Relaxed structures from a DFT study of these cases:
- MoO2Cl2 adsorbed on a full inhibitor layer of acetic acid (bound by AcOH → C2H3O2* + ½ H2; 7.4 per nm²) on bare W(110)
- the reaction MoO2Cl2 → MoO2Cl* + Cl* at a full inhibitor layer of acetic acid (bound by AcOH → C2H3O2* + ½ H2; 7.4 per nm²) on bare W(110)
- the reaction [C2H3O2]* + MoO2Cl2 → Cl* + [C2H3O2]MoO2Cl* at a full inhibitor layer of acetic acid (bound by AcOH → C2H3O2* + ½ H2; 7.4 per nm²) on bare W(110)
- the reaction MoO2Cl2 → MoOCl2* + O* at a full inhibitor layer of acetic acid (bound by AcOH → C2H3O2* + ½ H2; 7.4 per nm²) on bare W(110)
- MoO2Cl2 adsorbed on a full inhibitor layer of acetic acid (bound by AcOH → C2H3O2* + ½ H2; 7.4 per nm²), less one molecule per cell, on bare W(110)
- the reaction [C2H3O2]* + MoO2Cl2 → Cl* + [C2H3O2]MoO2Cl* at a full inhibitor layer of acetic acid (bound by AcOH → C2H3O2* + ½ H2; 7.4 per nm²), less one molecule per cell, on bare W(110)
- the reaction MoO2Cl2 → MoO2Cl* + Cl* at a full inhibitor layer of acetic acid (bound by AcOH → C2H3O2* + ½ H2; 7.4 per nm²), less one molecule per cell, on bare W(110)

They can include metastable forms and reference structures, such as a clean host or a free molecule. Learned potentials proposed many of the starting structures, and made any amorphous part.

A slab (C22Cl2H33MoO24W84), relaxed in r2SCAN+rVV10 with the first 42 atoms held:
166
Lattice="12.9382 0 0 -5.9863 11.47 0 0 0 30" pbc="T T F"
W 3.862 0.273 6
W 11.586 0.819 6
W 6.373 1.365 6
W 1.159 1.912 6
W 8.883 2.458 6
W 3.669 3.004 6
W -1.545 3.55 6
W 6.179 4.096 6
W 0.965 4.643 6
W 8.69 5.189 6
W 3.476 5.735 6
W -1.738 6.281 6
W 5.986 6.827 6
W 0.772 7.374 6
W 8.497 7.92 6
W 3.283 8.466 6
W -1.931 9.012 6
W 5.793 9.558 6
W 0.579 10.104 6
W -4.635 10.651 6
W 3.09 11.197 6
W 0 0 8.235
W 7.724 0.546 8.235
W 2.51 1.092 8.235
W 10.235 1.639 8.235
W 5.021 2.185 8.235
W -0.193 2.731 8.235
W 7.531 3.277 8.235
W 2.317 3.823 8.235
W 10.042 4.37 8.235
W 4.828 4.916 8.235
W -0.386 5.462 8.235
W 7.338 6.008 8.235
W 2.124 6.554 8.235
W -3.09 7.101 8.235
W 4.635 7.647 8.235
W -0.579 8.193 8.235
W 7.145 8.739 8.235
W 1.931 9.285 8.235
W -3.283 9.832 8.235
W 4.441 10.378 8.235
W -0.772 10.924 8.235
W -1.556 3.552 10.446
W 3.088 11.194 10.443
W 3.865 0.262 10.46
W 11.587 0.812 10.453
W 6.371 1.364 10.48
W 1.155 1.915 10.451
W 8.881 2.455 10.451
W 3.664 2.991 10.487
W 6.172 4.093 10.471
W 0.974 4.642 10.453
W 8.68 5.194 10.455
W 3.484 5.733 10.463
W -1.734 6.291 10.45
W 5.978 6.823 10.47
W 0.774 7.374 10.472
W 8.506 7.926 10.467
W 3.282 8.462 10.462
W -1.931 9.014 10.464
W 5.8 9.562 10.468
W 0.575 10.103 10.47
W -4.609 10.67 10.482
W 10.201 1.657 12.649
W -0.211 2.732 12.616
W 10.04 4.364 12.631
W -0.399 5.465 12.624
W 12.914 0.023 12.657
W 7.731 0.526 12.665
W 5.051 2.187 12.681
W 7.525 3.269 12.664
W 2.282 3.872 12.668
W 7.357 5.975 12.651
W 2.14 6.557 12.676
W -3.09 7.113 12.665
W 4.662 7.654 12.669
W -0.577 8.171 12.69
W 7.146 8.756 12.651
W 1.969 9.259 12.653
W 4.434 10.398 12.661
W -0.762 10.877 12.671
W 4.811 4.934 12.788
W -3.289 9.826 12.762
W 2.531 1.101 12.938
O 12.651 0.029 14.694
O 7.544 0.285 14.726
O 2.521 1.166 14.659
O 10.173 1.937 14.715
O -0.093 2.843 14.666
O 7.371 3.133 14.717
O 1.914 3.786 14.711
O 9.996 4.15 14.694
O 4.801 4.988 14.73
O -0.406 5.595 14.68
O 7.639 6.035 14.68
O -3.274 6.936 14.73
O 4.892 7.853 14.748
O 6.955 8.667 14.707
O 2.061 9.026 14.721
O 4.61 10.647 14.709
O -0.488 10.881 14.734
O 5.326 2.264 14.758
O 2.262 6.814 14.753
O -0.539 7.808 14.764
O -3.467 9.916 14.786
C 6.369 2.671 15.35
C 10.042 3.046 15.312
C 0.927 3.255 15.298
C 8.649 6.445 15.317
C -0.485 6.675 15.33
C 2.279 7.942 15.337
C 5.916 8.307 15.344
C 0.583 11.205 15.327
C 5.59 11.208 15.294
C 4.848 5.051 16.042
H -1.499 9.046 16.041
C -3.36 10.027 16.036
H 3.594 3.357 16.377
H 2.836 4.92 16.576
O 5.733 5.634 16.644
C 11.464 0.089 16.729
C -2.271 9.314 16.748
O -4.228 10.668 16.732
H 11.688 1.145 16.84
C 6.467 2.6 16.837
C 0.942 3.044 16.774
C 9.931 3.085 16.8
C 3.748 4.359 16.771
C 8.637 6.383 16.807
C -0.477 6.536 16.819
C 2.574 8 16.8
C 5.921 8.47 16.826
C 0.702 10.897 16.782
H 0.555 9.826 16.912
H 1.7 2.288 16.991
H 7.32 1.976 17.1
H -0.024 2.688 17.113
H 9.16 3.797 17.082
H 7.89 5.674 17.147
H -1.291 5.872 17.111
H 0.45 6.041 17.113
H 3.299 7.232 17.064
H 2.955 8.986 17.051
H 5.044 9.031 17.136
H 6.821 8.997 17.132
H 4.484 11.341 17.114
H 9.702 2.105 17.205
H 10.876 3.432 17.226
H 6.651 3.597 17.237
H 9.628 6.143 17.184
H 8.36 7.363 17.203
H -2.684 8.413 17.204
H 1.683 11.179 17.156
H 5.559 2.192 17.269
H 1.214 3.941 17.323
H -0.572 7.485 17.335
H 5.875 7.492 17.297
H 6.229 11.023 17.303
H -0.084 11.402 17.343
H 1.67 7.832 17.386
H -1.883 9.933 17.554
H 3.97 4.339 17.836
Cl 3.599 0.908 18.446
Mo -4.251 11.016 18.737
O -3.842 9.554 19.41
Cl 0.068 0.831 19.649

A slab (C22Cl2H33MoO24W84, net moment 1.9 μB), relaxed in r2SCAN+rVV10 with the first 42 atoms held:
166
Lattice="12.9382 0 0 -5.9863 11.47 0 0 0 30" pbc="T T F"
W 3.862 0.273 6
W 11.586 0.819 6
W 6.373 1.365 6
W 1.159 1.912 6
W 8.883 2.458 6
W 3.669 3.004 6
W -1.545 3.55 6
W 6.179 4.096 6
W 0.965 4.643 6
W 8.69 5.189 6
W 3.476 5.735 6
W -1.738 6.281 6
W 5.986 6.827 6
W 0.772 7.374 6
W 8.497 7.92 6
W 3.283 8.466 6
W -1.931 9.012 6
W 5.793 9.558 6
W 0.579 10.104 6
W -4.635 10.651 6
W 3.09 11.197 6
W 0 0 8.235
W 7.724 0.546 8.235
W 2.51 1.092 8.235
W 10.235 1.639 8.235
W 5.021 2.185 8.235
W -0.193 2.731 8.235
W 7.531 3.277 8.235
W 2.317 3.823 8.235
W 10.042 4.37 8.235
W 4.828 4.916 8.235
W -0.386 5.462 8.235
W 7.338 6.008 8.235
W 2.124 6.554 8.235
W -3.09 7.101 8.235
W 4.635 7.647 8.235
W -0.579 8.193 8.235
W 7.145 8.739 8.235
W 1.931 9.285 8.235
W -3.283 9.832 8.235
W 4.441 10.378 8.235
W -0.772 10.924 8.235
W -1.556 3.552 10.446
W -1.733 6.29 10.45
W 3.089 11.194 10.444
W 3.866 0.263 10.457
W 11.588 0.811 10.454
W 6.371 1.365 10.479
W 1.155 1.916 10.451
W 8.881 2.455 10.451
W 3.664 2.992 10.487
W 6.172 4.093 10.471
W 0.973 4.642 10.453
W 8.679 5.194 10.455
W 3.484 5.733 10.463
W 5.977 6.823 10.47
W 0.774 7.374 10.473
W 8.504 7.924 10.465
W 3.282 8.463 10.463
W -1.93 9.013 10.462
W 5.8 9.562 10.469
W 0.575 10.104 10.47
W -4.611 10.67 10.479
W -0.211 2.734 12.619
W 10.039 4.365 12.632
W -0.399 5.465 12.627
W 12.915 0.023 12.66
W 7.73 0.527 12.666
W 10.201 1.658 12.651
W 5.05 2.186 12.681
W 7.523 3.269 12.666
W 2.282 3.871 12.67
W 7.358 5.976 12.653
W 2.139 6.557 12.677
W -3.091 7.109 12.664
W 4.661 7.655 12.669
W -0.579 8.172 12.69
W 7.146 8.756 12.653
W 1.969 9.261 12.655
W -3.287 9.822 12.736
W 4.433 10.4 12.667
W -0.76 10.879 12.67
W 4.81 4.934 12.79
W 2.534 1.094 12.936
O 12.651 0.035 14.693
O 7.542 0.288 14.725
O 2.537 1.147 14.657
O 10.171 1.941 14.715
O -0.091 2.847 14.667
O 7.365 3.135 14.718
O 1.92 3.777 14.71
O 9.994 4.154 14.692
O 4.794 4.989 14.726
O -0.407 5.605 14.679
O 7.641 6.038 14.681
O -3.272 6.938 14.727
O 4.887 7.857 14.745
O 6.951 8.668 14.708
O 2.056 9.028 14.72
O 4.613 10.653 14.713
O -0.489 10.881 14.734
O 5.321 2.266 14.755
O 2.257 6.817 14.751
O -0.557 7.817 14.768
O -3.426 9.867 14.769
C 10.038 3.05 15.313
C 0.931 3.253 15.302
C 8.649 6.454 15.318
C -0.497 6.683 15.333
C 2.272 7.944 15.338
C 5.909 8.312 15.344
C 0.581 11.21 15.329
C 5.593 11.216 15.301
C 6.361 2.675 15.352
C 4.844 5.064 16.042
C -3.369 10.024 16.01
H -1.483 9.074 16.118
H 3.592 3.374 16.395
H 2.832 4.937 16.576
O 5.733 5.651 16.63
C 11.465 0.107 16.734
O -4.269 10.671 16.655
H 11.678 1.167 16.833
C 6.452 2.609 16.839
C 0.945 3.044 16.775
C 9.923 3.092 16.8
C 3.745 4.38 16.777
C 8.634 6.413 16.808
C -0.498 6.537 16.82
C 2.56 8.001 16.802
C 5.904 8.484 16.824
C -2.273 9.384 16.786
C 0.699 10.916 16.786
H 0.556 9.845 16.928
H 1.696 2.282 17
H 7.308 1.993 17.11
H -0.02 2.695 17.121
H 9.154 3.808 17.078
H -1.315 5.873 17.104
H 0.424 6.037 17.119
H 3.289 7.238 17.068
H 2.932 8.989 17.059
H 6.804 9.006 17.136
H 5.029 9.055 17.124
H 4.487 11.354 17.119
H 9.689 2.114 17.207
H 10.868 3.434 17.23
H 6.629 3.608 17.237
H 7.887 5.71 17.159
H 9.624 6.179 17.191
H 8.356 7.398 17.189
H 1.68 11.203 17.157
H 5.544 2.198 17.27
H 1.229 3.938 17.324
H -0.595 7.483 17.342
H 5.848 7.511 17.305
H -2.683 8.52 17.312
H 6.235 11.064 17.323
H -0.085 11.426 17.347
H 1.655 7.823 17.383
H -1.902 10.08 17.541
H 3.966 4.37 17.843
Cl 3.58 0.985 18.641
Mo -4.226 10.955 18.697
Cl 0.187 0.918 19.631
O -4.095 9.521 19.56

A slab (C22Cl2H33MoO24W84), relaxed in r2SCAN+rVV10 with the first 42 atoms held:
166
Lattice="12.9382 0 0 -5.9863 11.47 0 0 0 30" pbc="T T F"
W 3.862 0.273 6
W 11.586 0.819 6
W 6.373 1.365 6
W 1.159 1.912 6
W 8.883 2.458 6
W 3.669 3.004 6
W -1.545 3.55 6
W 6.179 4.096 6
W 0.965 4.643 6
W 8.69 5.189 6
W 3.476 5.735 6
W -1.738 6.281 6
W 5.986 6.827 6
W 0.772 7.374 6
W 8.497 7.92 6
W 3.283 8.466 6
W -1.931 9.012 6
W 5.793 9.558 6
W 0.579 10.104 6
W -4.635 10.651 6
W 3.09 11.197 6
W 0 0 8.235
W 7.724 0.546 8.235
W 2.51 1.092 8.235
W 10.235 1.639 8.235
W 5.021 2.185 8.235
W -0.193 2.731 8.235
W 7.531 3.277 8.235
W 2.317 3.823 8.235
W 10.042 4.37 8.235
W 4.828 4.916 8.235
W -0.386 5.462 8.235
W 7.338 6.008 8.235
W 2.124 6.554 8.235
W -3.09 7.101 8.235
W 4.635 7.647 8.235
W -0.579 8.193 8.235
W 7.145 8.739 8.235
W 1.931 9.285 8.235
W -3.283 9.832 8.235
W 4.441 10.378 8.235
W -0.772 10.924 8.235
W 11.587 0.813 10.449
W -1.553 3.551 10.439
W -1.733 6.289 10.446
W 3.869 0.269 10.49
W 6.362 1.361 10.486
W 1.165 1.915 10.453
W 8.882 2.451 10.454
W 3.678 3.009 10.467
W 6.172 4.091 10.475
W 0.977 4.639 10.45
W 8.68 5.194 10.453
W 3.482 5.733 10.464
W 5.976 6.823 10.47
W 0.774 7.377 10.479
W 8.501 7.921 10.457
W 3.275 8.465 10.465
W -1.924 9.017 10.467
W 5.795 9.56 10.466
W 0.573 10.113 10.481
W -4.623 10.65 10.462
W 3.081 11.193 10.453
W 12.912 0.023 12.641
W 10.225 1.671 12.644
W -0.196 2.724 12.625
W 10.041 4.376 12.625
W -0.388 5.446 12.609
W 7.754 0.51 12.72
W 2.526 1.098 12.666
W 5.032 2.175 12.712
W 7.522 3.278 12.655
W 2.303 3.833 12.677
W 7.359 5.991 12.654
W 2.142 6.548 12.676
W -3.096 7.126 12.655
W 4.651 7.656 12.671
W -0.577 8.161 12.697
W 7.136 8.758 12.657
W 1.956 9.262 12.686
W -3.327 9.839 12.689
W 4.44 10.393 12.651
W 4.808 4.935 12.774
W -0.767 10.891 12.755
O 12.676 0.028 14.71
O 2.408 0.876 14.729
O 10.285 2 14.694
O -0.06 2.814 14.685
O 7.333 3.252 14.691
O 1.988 3.661 14.715
O 9.99 4.198 14.693
O 4.795 5.016 14.725
O -0.403 5.518 14.652
O 7.648 6.08 14.691
O -3.273 7 14.714
O 4.858 7.864 14.745
O 6.92 8.686 14.72
O 1.995 8.982 14.718
O 4.642 10.651 14.707
O 5.321 2.309 14.775
O 2.228 6.776 14.777
O -0.585 7.719 14.765
O -3.539 10.123 14.75
O -0.853 10.848 14.817
Cl 7.898 0.386 15.035
C 6.351 2.78 15.348
C 10.07 3.089 15.301
C 0.959 3.228 15.31
C 8.642 6.54 15.316
C -0.583 6.578 15.316
C 5.872 8.33 15.346
C -3.674 11.237 15.337
C 5.604 11.218 15.303
C 2.198 7.908 15.351
C 4.819 5.144 16.031
H -2.035 8.851 15.996
C -0.905 10.662 16.046
H 3.582 3.472 16.43
H 2.783 5.022 16.521
O 5.703 5.734 16.625
C 11.429 0.141 16.733
C -1.454 9.444 16.687
H 11.653 1.202 16.805
C 6.463 2.821 16.832
C 9.883 3.084 16.782
C 0.914 3.2 16.805
C 3.701 4.496 16.774
C -0.784 6.371 16.787
C 8.64 6.586 16.806
C 2.39 8.031 16.828
C 5.831 8.525 16.824
C -3.975 11.286 16.8
O 5.551 0.095 16.869
H 1.14 0.449 16.944
H -1.132 5.352 16.933
H 2.869 8.986 17.038
H 7.183 2.057 17.127
H 9.514 2.119 17.119
H 0.001 2.717 17.139
H 6.852 3.788 17.142
H 9.182 3.866 17.058
H 8.801 7.619 17.122
H -0.6 8.872 17.05
H 4.975 9.143 17.081
H 4.421 11.43 17.06
H 1.776 2.673 17.208
H 0.945 4.214 17.201
H 9.477 6.002 17.186
H 7.702 6.211 17.2
H -1.498 7.066 17.211
H 2.976 7.206 17.227
H 6.748 9.001 17.162
H -4.168 10.292 17.195
H 2.839 0.279 17.346
H 5.511 2.641 17.315
H 10.833 3.288 17.284
H 0.161 6.483 17.323
H 5.706 7.565 17.316
H 1.423 8.057 17.334
H 6.139 11.081 17.378
H -2.027 9.716 17.571
H 3.899 4.54 17.844
Mo 5.887 0.13 18.807
Cl 8.193 0.162 18.868
O 5.187 1.516 19.493
O -0.645 10.177 19.548

A slab (C22Cl2H33MoO24W84), relaxed in r2SCAN+rVV10 with the first 42 atoms held:
166
Lattice="12.9382 0 0 -5.9863 11.47 0 0 0 30" pbc="T T F"
W 3.862 0.273 6
W 11.586 0.819 6
W 6.373 1.365 6
W 1.159 1.912 6
W 8.883 2.458 6
W 3.669 3.004 6
W -1.545 3.55 6
W 6.179 4.096 6
W 0.965 4.643 6
W 8.69 5.189 6
W 3.476 5.735 6
W -1.738 6.281 6
W 5.986 6.827 6
W 0.772 7.374 6
W 8.497 7.92 6
W 3.283 8.466 6
W -1.931 9.012 6
W 5.793 9.558 6
W 0.579 10.104 6
W -4.635 10.651 6
W 3.09 11.197 6
W 0 0 8.235
W 7.724 0.546 8.235
W 2.51 1.092 8.235
W 10.235 1.639 8.235
W 5.021 2.185 8.235
W -0.193 2.731 8.235
W 7.531 3.277 8.235
W 2.317 3.823 8.235
W 10.042 4.37 8.235
W 4.828 4.916 8.235
W -0.386 5.462 8.235
W 7.338 6.008 8.235
W 2.124 6.554 8.235
W -3.09 7.101 8.235
W 4.635 7.647 8.235
W -0.579 8.193 8.235
W 7.145 8.739 8.235
W 1.931 9.285 8.235
W -3.283 9.832 8.235
W 4.441 10.378 8.235
W -0.772 10.924 8.235
W -1.551 3.554 10.442
W 8.68 5.194 10.45
W -1.73 6.288 10.45
W 3.867 0.272 10.486
W 11.588 0.815 10.452
W 6.364 1.362 10.487
W 1.165 1.916 10.46
W 8.882 2.45 10.457
W 3.676 3.006 10.471
W 6.171 4.089 10.474
W 0.974 4.638 10.456
W 3.481 5.729 10.462
W 5.976 6.823 10.467
W 0.775 7.376 10.476
W 8.5 7.921 10.452
W 3.275 8.466 10.467
W -1.923 9.017 10.459
W 5.795 9.562 10.464
W 0.577 10.113 10.476
W -4.626 10.652 10.459
W 3.081 11.194 10.457
W 10.221 1.673 12.648
W -0.202 2.737 12.631
W 10.042 4.381 12.627
W -0.395 5.463 12.64
W 7.356 5.991 12.649
W -3.105 7.118 12.649
W 12.908 0.025 12.65
W 7.75 0.501 12.73
W 2.523 1.083 12.681
W 5.032 2.175 12.716
W 7.524 3.279 12.651
W 2.302 3.82 12.686
W 2.138 6.531 12.662
W 4.662 7.654 12.66
W -0.582 8.185 12.681
W 7.142 8.763 12.651
W 1.968 9.255 12.696
W -3.309 9.825 12.67
W 4.443 10.396 12.653
W -0.76 10.905 12.733
W 4.806 4.933 12.773
O 12.649 0.045 14.722
O 2.369 0.779 14.746
O 10.272 2.007 14.702
O -0.083 2.845 14.691
O 7.35 3.261 14.693
O 1.991 3.616 14.721
O 9.992 4.206 14.69
O 4.791 5.017 14.722
O -0.436 5.635 14.701
O 7.628 6.088 14.685
O 2.252 6.711 14.746
O -3.287 6.99 14.701
O -0.678 7.843 14.741
O 4.889 7.852 14.736
O 6.938 8.703 14.716
O 2.11 8.924 14.733
O -3.429 10.03 14.716
O 4.626 10.64 14.709
O 5.331 2.339 14.767
O -0.869 10.927 14.816
Cl 7.894 0.379 15.076
C 6.361 2.803 15.345
C 10.073 3.101 15.303
C 0.951 3.216 15.32
C 8.626 6.547 15.308
C -0.659 6.716 15.321
C 2.303 7.831 15.34
C 5.896 8.328 15.34
C -3.651 11.121 15.323
C 5.577 11.222 15.308
C 4.804 5.134 16.03
C -0.707 10.934 16.045
H 0.433 9.157 16.154
H 3.57 3.47 16.445
H 2.75 5.011 16.476
O 5.699 5.697 16.636
C 11.379 0.152 16.736
O 4.754 0.423 16.776
H 11.618 1.207 16.81
C 6.473 2.824 16.831
C 9.915 3.119 16.788
C 0.894 3.191 16.814
C 3.668 4.506 16.762
C -0.91 6.623 16.791
C 8.613 6.619 16.797
C 2.601 7.867 16.804
C 5.855 8.51 16.82
C 0 9.883 16.819
H -5.045 10.627 16.782
C -4.031 11.019 16.758
H -1.357 5.655 17.009
H 3.458 7.232 17.015
H 4.36 11.454 17.034
H 7.017 1.932 17.139
H 9.501 2.178 17.142
H 0.045 2.598 17.138
H 7.03 3.701 17.145
H 9.263 3.94 17.069
H -1.563 7.426 17.119
H 8.755 7.66 17.093
H 2.802 8.89 17.11
H 5.001 9.13 17.081
H 0.773 4.21 17.189
H 9.456 6.06 17.197
H 7.678 6.235 17.189
H 6.772 8.972 17.17
H 1.97 0.516 17.255
H 1.806 2.792 17.251
H 5.498 2.834 17.308
H 10.887 3.277 17.264
H 0.026 6.687 17.348
H 5.728 7.546 17.304
H -3.398 10.301 17.277
H 1.762 7.487 17.386
H 0.775 10.364 17.422
H 6.062 11.089 17.407
H -0.705 9.408 17.505
H 3.838 4.572 17.834
Mo 4.52 0.582 18.72
O 3.508 1.926 18.963
O -2.105 10.612 19.353
Cl 6.589 0.9 19.661

A slab (C22H33O22W84), relaxed in r2SCAN+rVV10 with the first 42 atoms held:
161
Lattice="12.9382 0 0 -5.9863 11.47 0 0 0 25" pbc="T T F"
W 3.862 0.273 6
W 11.586 0.819 6
W 6.373 1.365 6
W 1.159 1.912 6
W 8.883 2.458 6
W 3.669 3.004 6
W -1.545 3.55 6
W 6.179 4.096 6
W 0.965 4.643 6
W 8.69 5.189 6
W 3.476 5.735 6
W -1.738 6.281 6
W 5.986 6.827 6
W 0.772 7.374 6
W 8.497 7.92 6
W 3.283 8.466 6
W -1.931 9.012 6
W 5.793 9.558 6
W 0.579 10.104 6
W -4.635 10.651 6
W 3.09 11.197 6
W 0 0 8.235
W 7.724 0.546 8.235
W 2.51 1.092 8.235
W 10.235 1.639 8.235
W 5.021 2.185 8.235
W -0.193 2.731 8.235
W 7.531 3.277 8.235
W 2.317 3.823 8.235
W 10.042 4.37 8.235
W 4.828 4.916 8.235
W -0.386 5.462 8.235
W 7.338 6.008 8.235
W 2.124 6.554 8.235
W -3.09 7.101 8.235
W 4.635 7.647 8.235
W -0.579 8.193 8.235
W 7.145 8.739 8.235
W 1.931 9.285 8.235
W -3.283 9.832 8.235
W 4.441 10.378 8.235
W -0.772 10.924 8.235
W 3.861 0.27 10.475
W 11.588 0.82 10.455
W 6.368 1.359 10.483
W 1.16 1.918 10.459
W 8.885 2.467 10.457
W 3.675 3.007 10.472
W -1.554 3.555 10.451
W 6.175 4.092 10.483
W 0.973 4.638 10.464
W 8.678 5.193 10.459
W 3.482 5.727 10.469
W -1.73 6.285 10.456
W 5.975 6.824 10.474
W 0.777 7.367 10.474
W 8.497 7.922 10.454
W 3.282 8.46 10.462
W -1.926 9.018 10.454
W 5.794 9.566 10.472
W 0.571 10.096 10.452
W -4.626 10.654 10.459
W 3.09 11.193 10.452
W 7.749 0.512 12.587
W -0.216 2.739 12.638
W 10.028 4.372 12.645
W -3.104 7.121 12.648
W -0.01 0.03 12.652
W 2.529 1.076 12.682
W 10.205 1.674 12.664
W 5.027 2.171 12.693
W 7.507 3.286 12.685
W 2.296 3.821 12.689
W -0.406 5.474 12.66
W 7.356 5.991 12.665
W 2.136 6.534 12.68
W 4.654 7.655 12.673
W -0.579 8.191 12.672
W 7.142 8.769 12.653
W 1.969 9.243 12.652
W -3.295 9.831 12.679
W 4.442 10.411 12.668
W -0.723 10.888 12.742
W 4.805 4.936 12.781
H 7.419 1.07 14.61
O 12.725 0.023 14.713
O 10.142 1.959 14.749
O -0.122 2.86 14.703
O 1.956 3.638 14.735
O 9.966 4.176 14.716
O 4.806 5.02 14.742
O -0.46 5.696 14.731
O 7.645 6.096 14.701
O -3.27 7.001 14.701
O -0.64 7.913 14.725
O 6.937 8.7 14.721
O 2.018 8.964 14.697
O -3.306 10.058 14.724
O -0.589 10.91 14.734
O 2.519 0.808 14.752
O 5.239 2.281 14.764
O 7.261 3.206 14.785
O 2.211 6.761 14.78
O 4.877 7.865 14.755
O 4.66 10.698 14.756
H 2.244 10.936 14.817
C 7.587 0.209 15.287
C 9.994 3.073 15.334
C 0.904 3.261 15.326
C 8.649 6.555 15.314
C -0.619 6.803 15.332
C 2.173 7.892 15.349
C 5.897 8.327 15.348
C -3.363 11.16 15.346
C 5.663 11.228 15.324
C 6.245 2.734 15.391
C 0.299 11.045 15.692
C 4.828 5.143 16.044
H 8.156 0.595 16.131
H 2.764 5.086 16.435
H 3.533 3.525 16.486
O 5.747 5.659 16.659
C 11.586 0.152 16.764
H 11.7 1.233 16.798
C 9.806 3.12 16.817
C 0.83 3.287 16.82
C 3.657 4.567 16.771
C 8.664 6.601 16.804
C -0.771 6.785 16.816
C 2.298 8.034 16.828
C 5.869 8.498 16.831
O 0.087 10.693 16.843
C -3.26 11.121 16.831
C 6.265 2.634 16.887
H 8.91 3.701 17.029
H 3.142 8.692 17.03
H -0.131 2.907 17.15
H -1.502 6.025 17.087
H -3.933 7.587 17.122
H 5.081 9.201 17.092
H -2.209 10.935 17.082
H 7.056 1.953 17.197
H 9.707 2.126 17.242
H 5.32 2.238 17.248
H 0.955 4.307 17.183
H 9.391 5.877 17.171
H 7.685 6.363 17.201
H -1.075 7.764 17.18
H 1.412 8.542 17.214
H 6.825 8.88 17.182
H -3.85 10.29 17.219
H 4.652 11.34 17.218
H 2.404 0.59 17.273
H 1.631 2.687 17.252
H 6.461 3.611 17.326
H 10.653 3.633 17.281
H 0.176 6.504 17.28
H 2.458 7.08 17.322
H 5.643 7.547 17.306
H 6.433 11.188 17.316
H 3.804 4.672 17.844

A slab (C22Cl2H33MoO24W84, net moment 0.8 μB), relaxed in r2SCAN+rVV10 with the first 42 atoms held:
166
Lattice="12.9382 0 0 -5.9863 11.47 0 0 0 30" pbc="T T F"
W 3.862 0.273 6
W 11.586 0.819 6
W 6.373 1.365 6
W 1.159 1.912 6
W 8.883 2.458 6
W 3.669 3.004 6
W -1.545 3.55 6
W 6.179 4.096 6
W 0.965 4.643 6
W 8.69 5.189 6
W 3.476 5.735 6
W -1.738 6.281 6
W 5.986 6.827 6
W 0.772 7.374 6
W 8.497 7.92 6
W 3.283 8.466 6
W -1.931 9.012 6
W 5.793 9.558 6
W 0.579 10.104 6
W -4.635 10.651 6
W 3.09 11.197 6
W 0 0 8.235
W 7.724 0.546 8.235
W 2.51 1.092 8.235
W 10.235 1.639 8.235
W 5.021 2.185 8.235
W -0.193 2.731 8.235
W 7.531 3.277 8.235
W 2.317 3.823 8.235
W 10.042 4.37 8.235
W 4.828 4.916 8.235
W -0.386 5.462 8.235
W 7.338 6.008 8.235
W 2.124 6.554 8.235
W -3.09 7.101 8.235
W 4.635 7.647 8.235
W -0.579 8.193 8.235
W 7.145 8.739 8.235
W 1.931 9.285 8.235
W -3.283 9.832 8.235
W 4.441 10.378 8.235
W -0.772 10.924 8.235
W -1.551 3.554 10.442
W 8.68 5.194 10.449
W -1.729 6.288 10.45
W 3.867 0.272 10.486
W 11.588 0.815 10.453
W 6.363 1.361 10.488
W 1.165 1.916 10.46
W 8.882 2.45 10.457
W 3.675 3.006 10.47
W 6.171 4.089 10.474
W 0.974 4.638 10.456
W 3.481 5.729 10.462
W 5.976 6.823 10.467
W 0.775 7.376 10.476
W 8.5 7.921 10.452
W 3.275 8.466 10.467
W -1.923 9.017 10.459
W 5.795 9.561 10.464
W 0.577 10.113 10.476
W -4.625 10.652 10.459
W 3.081 11.193 10.456
W 12.908 0.025 12.65
W 10.222 1.673 12.648
W -0.202 2.737 12.632
W 10.041 4.381 12.627
W -0.394 5.463 12.64
W 7.355 5.991 12.649
W -3.105 7.118 12.648
W 7.751 0.501 12.727
W 2.523 1.083 12.681
W 5.03 2.173 12.716
W 7.524 3.279 12.652
W 2.301 3.82 12.687
W 2.137 6.532 12.664
W 4.662 7.654 12.66
W -0.582 8.185 12.682
W 7.142 8.764 12.651
W 1.969 9.253 12.696
W -3.308 9.826 12.67
W 4.443 10.395 12.652
W -0.759 10.904 12.743
W 4.804 4.932 12.774
O 12.646 0.046 14.719
O 2.365 0.778 14.742
O 10.272 2.008 14.7
O -0.08 2.844 14.69
O 7.347 3.259 14.691
O 1.994 3.614 14.719
O 9.99 4.206 14.688
O 4.786 5.013 14.718
O -0.434 5.632 14.699
O 7.627 6.089 14.682
O 2.252 6.715 14.746
O -3.289 6.99 14.699
O -0.681 7.838 14.737
O 4.888 7.853 14.734
O 6.937 8.704 14.715
O 2.112 8.927 14.731
O -3.429 10.031 14.712
O 4.625 10.64 14.706
O 5.33 2.337 14.76
O -0.868 10.919 14.815
Cl 7.894 0.38 15.064
C 6.357 2.8 15.344
C 10.071 3.101 15.303
C 0.955 3.211 15.321
C 8.624 6.548 15.307
C -0.661 6.712 15.32
C 2.301 7.835 15.341
C 5.895 8.329 15.339
C -3.655 11.121 15.321
C 5.575 11.223 15.307
C 4.803 5.134 16.03
H 0.422 9.156 16.14
C -0.719 10.934 16.054
H 3.573 3.469 16.451
H 2.751 5.01 16.48
O 5.7 5.7 16.626
C 11.378 0.151 16.734
O 4.738 0.409 16.767
H 11.614 1.207 16.808
C 6.464 2.815 16.828
C 9.911 3.117 16.787
C 0.901 3.182 16.814
C 3.67 4.506 16.765
C -0.914 6.619 16.788
C 8.611 6.618 16.795
C 2.588 7.872 16.807
C 5.851 8.511 16.819
C -0.004 9.877 16.813
H -5.051 10.62 16.77
C -4.039 11.017 16.753
H -1.362 5.651 17.005
H 3.451 7.248 17.024
H 4.361 11.45 17.035
H 7.004 1.921 17.137
H 9.492 2.178 17.139
H 0.054 2.585 17.138
H 7.022 3.69 17.147
H 9.262 3.941 17.068
H -1.566 7.423 17.117
H 8.751 7.66 17.092
H 2.767 8.897 17.121
H 4.996 9.129 17.079
H 0.776 4.199 17.192
H 9.456 6.063 17.195
H 7.678 6.232 17.188
H 6.768 8.972 17.172
H 1.959 0.512 17.253
H 1.815 2.787 17.25
H 5.489 2.817 17.303
H 10.882 3.271 17.264
H 0.021 6.682 17.347
H 5.724 7.546 17.302
H -3.406 10.303 17.275
H 1.749 7.477 17.379
H 0.772 10.354 17.416
H 6.066 11.092 17.404
H -0.703 9.4 17.505
H 3.843 4.572 17.837
Mo 4.495 0.543 18.753
O 3.55 1.945 18.99
O -2.153 10.558 19.347
Cl 6.663 0.755 19.548
